Relaxed crystal structures

SrCaTi2Ge2O10 (P21), relaxed in r2SCAN:
{"group": "P2_1", "cell": {"a": 6.735, "b": 8.977, "c": 7.19, "beta": 113.66}, "sites": [["Sr", "2a", 0.248, 0, 0.0056], ["Ca", "2a", 0.2493, 0.3458, 0.5018], ["Ti", "2a", 0.2441, 0.6729, 0.7568], ["Ti", "2a", 0.2561, 0.6686, 0.2636], ["Ge", "2a", 0.2511, 0.356, 0.001], ["Ge", "2a", 0.2507, 0.9876, 0.5023], ["O", "2a", 0.05, 0.2383, 0.8344], ["O", "2a", 0.0655, 0.1117, 0.3301], ["O", "2a", 0.1388, 0.8773, 0.6378], ["O", "2a", 0.1596, 0.4618, 0.1558], ["O", "2a", 0.25, 0.604, 0.5], ["O", "2a", 0.2499, 0.7288, 0.9998], ["O", "2a", 0.3424, 0.4627, 0.8467], ["O", "2a", 0.3625, 0.876, 0.3674], ["O", "2a", 0.4363, 0.1136, 0.6704], ["O", "2a", 0.4502, 0.2372, 0.167]]}
